Relaxed surfaces of CsNaV2Si4O12 (C2/m)

Miller indices refer to the conventional cell with roughly a = 5.3 Å, b = 9.1 Å, c = 10.8 Å, beta = 99.9°. A slab's termination, or an adsorbate's site, needn't be the most stable one. Unless it was free, the lattice is the bulk crystal's, which may come from another functional.

A (001) slab (1 Cs, 1 Na, 12 O, 4 Si and 2 V atoms, net moment 0.3 μB), relaxed in r2SCAN+U with the first 8 atoms held:
20
Lattice="5.2655 0 0 -2.5917 4.5835 0 0 0 25.1184" pbc="T T F"
Na 0.464 0.795 11.601
V 3.001 2.386 11.601
V 0.6 3.787 11.601
O 1.464 2.509 12.696
O 3.836 0.839 12.767
O -1.158 3.752 12.767
Si 3.927 0.772 14.356
Si -1.262 3.799 14.356
O 3.539 1.642 8.296
O -0.333 3.899 8.278
O 0.9 1.564 8.449
Si 2.269 0.821 8.865
Si -0.415 2.396 8.861
O 2.384 0.748 10.504
O -0.53 2.481 10.504
O 2.098 3.701 10.591
O 0.005 0.009 14.952
O 3.964 2.286 15.04
O 0.039 4.576 15.041
Cs 1.338 2.293 16.728
